Relaxed structures from a DFT study of an O vacancy near the interface of SiO2 on Si(001) under 1.5% biaxial tension

They can include metastable forms and reference structures, such as a clean host or a free molecule. Learned potentials proposed many of the starting structures, and made any amorphous part.

A periodic cell (H12O137Si266), relaxed in HSE06:
415
Lattice="11.0519 11.0519 0 -11.0519 11.0519 0 0.5807 0.1501 29.684" pbc="T T T"
O -8.186 8.303 0.173
O 2.856 8.31 0.184
O -2.61 2.741 0.285
O -2.6 13.788 0.282
Si 1.697 7.207 0.625
Si -7.064 9.433 0.646
Si 3.983 9.44 0.647
Si 1.709 18.254 0.622
Si -1.739 9.246 0.739
Si -9.722 12.304 0.687
Si 1.329 12.32 0.721
Si -6.577 15.23 0.655
Si 4.478 15.231 0.659
Si -1.732 20.301 0.729
Si -3.452 7.493 0.788
Si -3.691 12.645 0.777
Si 7.359 12.646 0.785
Si -3.45 18.552 0.782
Si -1.485 3.805 0.871
Si -1.476 14.859 0.86
Si 2.884 5.504 1.857
Si -5.372 8.324 1.933
Si 5.679 8.327 1.929
Si 2.889 16.557 1.864
Si -2.598 5.591 1.982
Si 0.101 8.327 1.972
Si -8.185 11.056 1.978
Si 2.87 11.06 1.99
Si -2.595 16.646 1.968
Si 0.105 19.377 1.962
Si 0.063 2.613 2.145
Si -2.619 11.007 2.075
Si 8.436 11.006 2.073
Si -5.288 13.858 2.053
Si 5.765 13.861 2.06
Si 0.066 13.687 2.161
Si 4.302 6.872 3.25
Si 1.516 4.128 3.28
Si -6.746 6.872 3.255
Si -9.575 9.699 3.341
Si 1.476 9.7 3.346
Si -6.759 12.449 3.302
Si 4.295 12.452 3.31
Si 1.52 15.192 3.292
Si -3.969 4.226 3.39
Si -1.182 6.885 3.36
Si -4.094 9.711 3.376
Si 6.958 9.711 3.374
Si -3.968 15.279 3.379
Si -1.182 17.939 3.351
Si -1.267 12.334 3.489
Si 9.785 12.33 3.491
Si -8.147 8.276 4.612
Si 2.904 8.274 4.613
Si -2.64 19.342 4.648
Si -2.624 2.776 4.719
Si 0.178 5.502 4.692
Si -5.404 5.553 4.7
Si -2.64 8.291 4.652
Si -5.426 11.091 4.72
Si 5.629 11.092 4.722
Si -8.148 13.827 4.652
Si -2.627 13.83 4.714
Si 2.904 13.83 4.657
Si -5.403 16.605 4.692
Si 0.177 16.562 4.694
Si 0.144 11.012 4.784
Si 0.146 22.06 4.783
Si -1.219 4.137 6.042
Si -4.012 6.931 6.03
Si 1.549 6.907 6.013
Si -6.803 9.668 6.008
Si 4.249 9.669 6.009
Si -9.525 12.449 6.034
Si -4.027 12.467 6.048
Si 1.526 12.451 6.036
Si -6.777 15.21 6.019
Si -1.22 15.191 6.037
Si 4.274 15.211 6.025
Si -4.012 17.982 6.026
Si 1.548 17.962 6.012
Si -1.275 9.641 6.059
Si 7.026 12.467 6.053
Si -1.274 20.691 6.058
Si 0.147 2.761 7.396
Si -2.622 5.528 7.356
Si 2.911 5.539 7.384
Si -5.403 8.315 7.369
Si 0.136 8.269 7.363
Si 5.65 8.314 7.367
Si -8.164 11.054 7.367
Si -2.64 11.067 7.382
Si 2.887 11.056 7.367
Si 8.413 11.065 7.384
Si -5.399 13.844 7.378
Si 0.145 13.816 7.394
Si 5.652 13.845 7.382
Si -2.622 16.58 7.352
Si 2.908 16.593 7.385
Si 0.137 19.319 7.362
Si 1.529 4.148 8.724
Si -1.24 6.895 8.705
Si 4.287 6.931 8.734
Si -4.036 9.701 8.723
Si 1.496 9.676 8.705
Si 7.016 9.699 8.723
Si -1.254 12.442 8.739
Si 9.799 12.44 8.741
Si -6.784 12.453 8.69
Si 4.264 12.455 8.693
Si -4 15.216 8.714
Si 1.526 15.202 8.723
Si 7.048 15.218 8.719
Si -1.238 17.944 8.702
Si 4.284 17.983 8.735
Si 1.497 20.725 8.703
Si -2.64 8.284 10.019
Si 8.416 8.281 10.015
Si 5.625 11.105 10.05
Si 0.139 5.521 10.053
Si 5.687 5.545 10.065
Si 2.881 8.32 10.067
Si 11.186 11.044 10.068
Si -5.424 11.105 10.051
Si 0.133 11.052 10.071
Si -8.131 13.824 10.063
Si -2.639 13.837 10.084
Si 2.916 13.829 10.066
Si 8.411 13.836 10.084
Si 0.137 16.571 10.055
Si 5.679 16.599 10.07
Si 2.88 19.371 10.069
Si 1.544 1.378 11.389
Si -1.24 4.169 11.417
Si 4.314 4.159 11.407
Si -3.997 6.932 11.414
Si 1.522 6.892 11.395
Si 7.067 6.926 11.409
Si -1.278 9.648 11.367
Si 9.774 9.645 11.368
Si -6.808 9.746 11.398
Si 4.243 9.747 11.399
Si 1.538 12.442 11.398
Si -4.071 12.483 11.419
Si 6.975 12.485 11.417
Si -1.238 15.217 11.422
Si 4.302 15.217 11.415
Si 1.517 17.944 11.396
Si 0.175 2.766 12.695
Si 2.956 5.544 12.741
Si 0.082 8.232 12.701
Si -5.412 8.359 12.681
Si 5.651 8.355 12.664
Si -2.71 11.021 12.659
Si 8.338 11.02 12.652
Si 0.171 13.825 12.72
Si 0.08 19.281 12.706
Si -2.616 5.553 12.785
Si -8.162 11.099 12.82
Si 2.886 11.104 12.82
Si -5.405 13.88 12.848
Si 5.638 13.882 12.848
Si -2.605 16.603 12.791
Si 2.941 16.601 12.754
Si -1.299 12.397 13.893
Si 9.744 12.412 13.873
Si 4.338 7.006 14.042
Si 1.458 9.595 13.997
Si 1.452 20.65 13.997
Si 1.584 4.13 14.051
Si -4.071 9.689 14.08
Si 6.976 9.687 14.071
Si 1.565 15.209 14.086
Si 4.307 18.072 14.058
Si -1.246 6.911 14.17
Si -6.79 12.505 14.234
Si 4.249 12.514 14.237
Si -3.979 15.282 14.189
Si 7.055 15.292 14.186
Si -1.244 17.965 14.185
Si -0.018 10.934 15.218
Si 11.028 10.954 15.191
Si -2.526 13.778 15.34
Si 8.512 13.785 15.323
Si 0.224 5.478 15.4
Si 2.865 8.299 15.369
Si 2.837 19.366 15.403
Si -5.249 5.858 15.481
Si 5.836 5.853 15.482
Si -2.692 8.332 15.455
Si 8.362 8.342 15.45
Si -5.374 11.089 15.502
Si 5.662 11.081 15.489
Si 0.217 16.561 15.467
Si 3.075 3.048 15.592
Si 3.059 14.112 15.603
O 1.038 0.924 15.911
O 1.032 11.966 15.939
Si -0.791 3.715 16.566
Si -0.789 14.765 16.598
Si 4.264 4.725 16.695
Si 1.81 6.655 16.709
Si -6.949 9.783 16.708
Si 4.112 9.755 16.708
Si -1.545 9.919 16.699
Si 9.504 9.948 16.669
Si -3.654 12.246 16.719
Si 7.377 12.246 16.689
Si 4.227 15.8 16.708
Si 1.783 17.76 16.812
Si 0.811 2.07 17.033
Si -4.054 7.24 17.044
O 2.328 2.661 17.051
Si 7.034 7.234 17.055
Si 0.814 13.111 17.062
O 2.328 13.709 17.066
O 3.041 5.7 17.24
O -2.584 11.094 17.224
O 8.455 11.108 17.202
O 3.019 16.778 17.283
H -7.839 10.713 17.457
H 3.209 10.674 17.458
H -1.21 4.101 17.928
O 6.837 13.142 17.942
O -5.946 15.145 17.943
O 5.067 15.149 17.945
O 1.025 7.298 17.986
O -0.934 9.119 17.997
O -4.165 13.156 17.978
H -1.217 15.147 17.96
O -0.914 20.217 17.96
O 1.053 18.417 18.133
Si 5.503 8.637 18.184
Si -5.57 8.656 18.183
O 0.287 1.303 18.351
O 0.316 12.33 18.386
Si 6.386 14.531 18.636
O -3.43 4.544 18.661
O -1.401 6.562 18.71
Si -0.327 7.792 18.716
Si -4.628 14.55 18.66
O -3.398 15.626 18.698
O -1.377 17.715 18.848
Si -0.31 18.979 18.843
Si -2.971 6.105 18.894
Si -2.939 17.192 18.948
O -4.94 9.923 19.036
O 6.124 9.91 19.036
O -6.18 7.634 19.324
O 4.909 7.607 19.328
Si 0.068 1.143 19.937
Si 0.055 12.267 19.972
O 5.927 14.174 20.126
O 0.094 8.249 20.209
O -5.097 14.202 20.151
O -1.538 12.189 20.318
O 9.534 12.154 20.327
O 0.667 21.791 20.362
O -3.217 6.368 20.49
Si -5.252 10.501 20.522
Si 5.79 10.493 20.515
O 0.708 10.883 20.53
O 4.831 11.79 20.529
O -3.239 17.428 20.539
O 0.79 2.425 20.585
O -6.187 11.814 20.556
O 0.717 13.603 20.567
O 3.338 13.906 20.749
O -7.675 13.931 20.798
Si -0.044 20.377 20.803
Si 4.676 7.749 20.93
Si -6.368 7.763 20.933
Si 4.828 13.349 20.967
Si -6.186 13.372 21.001
O -3.836 10.937 21.144
O 7.192 10.972 21.148
O 1.727 4.897 21.157
O 3.155 7.271 21.223
Si 0.053 9.545 21.178
O 9.463 9.688 21.206
O 1.758 15.978 21.178
O -6.033 9.311 21.322
O 5.014 9.3 21.314
O 3.176 18.325 21.275
Si 1.913 3.273 21.374
Si 8.773 11.148 21.361
Si -2.295 11.263 21.426
Si 1.904 14.351 21.361
O -1.503 9.857 21.504
O -5.377 6.812 21.775
O 5.646 6.808 21.812
Si -3.907 6.172 21.947
Si 2.422 6.074 22.038
Si -3.927 17.239 21.995
Si 2.488 17.103 22.091
O 0.707 19.924 22.162
O -3.99 4.609 22.388
O 0.831 9.213 22.546
O -5.681 13.57 22.526
O 5.324 13.562 22.491
O -3.987 15.682 22.466
O 8.981 11.753 22.838
O -2.205 12.037 22.828
O 1.704 2.834 22.908
O 3.572 5.299 22.869
O 1.711 13.871 22.885
O 3.652 16.286 22.859
O 1.38 6.716 23.091
O -3.147 6.993 23.12
O 1.474 17.706 23.197
O -3.16 18.078 23.153
Si 6.342 14.523 23.305
Si -4.741 14.568 23.386
Si 0.712 19.094 23.545
H 2.108 3.343 23.616
H 2.151 14.333 23.603
Si 0.718 8.069 23.681
O -0.819 7.771 24.007
O 7.413 13.55 24.025
O -0.788 18.781 24.009
Si 8.287 12.199 24.218
O -3.729 13.631 24.233
Si -2.829 12.282 24.285
Si 4.015 5.171 24.402
O 5.469 15.312 24.423
O -5.667 15.382 24.434
Si 4.095 16.155 24.397
Si -2.279 7.298 24.452
Si -2.259 18.352 24.471
O 7.361 10.947 24.719
O -3.698 10.959 24.705
O 1.45 19.882 24.741
O 4.217 6.634 25.041
O 1.441 8.568 25.025
O 4.295 17.631 25.005
O 2.791 4.335 25.073
O 2.863 15.33 25.071
O 9.506 12.552 25.223
O -2.15 5.91 25.291
O -1.568 12.55 25.265
O -2.149 16.958 25.305
O -2.917 8.499 25.361
O 8.19 8.51 25.39
O -5.439 8.894 25.472
O 5.655 8.87 25.468
H 2.889 10.601 25.455
H -8.097 10.69 25.512
Si -4.011 9.67 25.658
Si 7.069 9.661 25.674
O 0.817 2.753 25.899
O 0.832 13.791 25.88
Si -8.833 9.518 25.996
Si -6.369 7.708 26.1
Si 4.716 7.716 26.138
Si 2.244 9.46 26.113
Si -0.681 2.267 26.344
Si 2.114 14.664 26.343
Si 2.095 3.635 26.353
Si -0.662 13.317 26.357
O -7.749 8.426 26.587
O -1.492 3.644 26.708
Si -1.909 5.223 26.738
O 3.407 8.476 26.732
O -1.453 14.701 26.721
Si -1.883 16.275 26.749
O -7.823 13.756 27.029
O 3.217 13.725 27.057
O -5.577 15.204 27.146
O 5.427 15.225 27.143
O 1.146 21.084 27.118
O 5.56 6.847 27.234
O -5.551 6.872 27.247
O 1.213 10.048 27.229
O -4.025 10.318 27.154
O 7.031 10.312 27.169
O 1.663 4.821 27.346
O 1.673 15.867 27.314
O -0.449 1.15 27.512
O -3.312 5.383 27.532
O -0.698 6.055 27.457
O -0.416 12.205 27.528
O -5.61 12.496 27.483
O 5.46 12.508 27.481
O -0.671 17.118 27.453
O -3.27 16.416 27.566
Si -6.371 13.905 27.723
Si 4.675 13.903 27.731
Si -4.861 16.512 27.81
Si 6.152 16.534 27.801
Si 0.246 10.887 28.232
Si -4.801 11.279 28.206
Si 6.252 11.282 28.211
Si 0.242 21.928 28.177
Si 0.609 5.577 28.301
Si 0.632 16.618 28.289
O 10.191 9.877 28.844
O -0.873 9.878 28.854
O 1.426 6.781 29.012
H -3.159 7.385 29.041
O -5.843 10.339 29.02
O 5.199 10.352 29.023
O 1.455 17.813 29.007
H -3.159 18.448 29.035
O -3.724 11.999 29.17
O 7.327 11.996 29.181
O -6.558 14.235 29.298
O 4.502 14.228 29.308
O 0.07 15.539 29.341
H 2.489 2.366 29.435
O 0.054 4.499 29.356
O -9.931 11.351 29.446
H 2.479 13.4 29.431
O -5.14 16.444 29.411
O 5.901 16.45 29.406
O 1.063 11.365 29.538
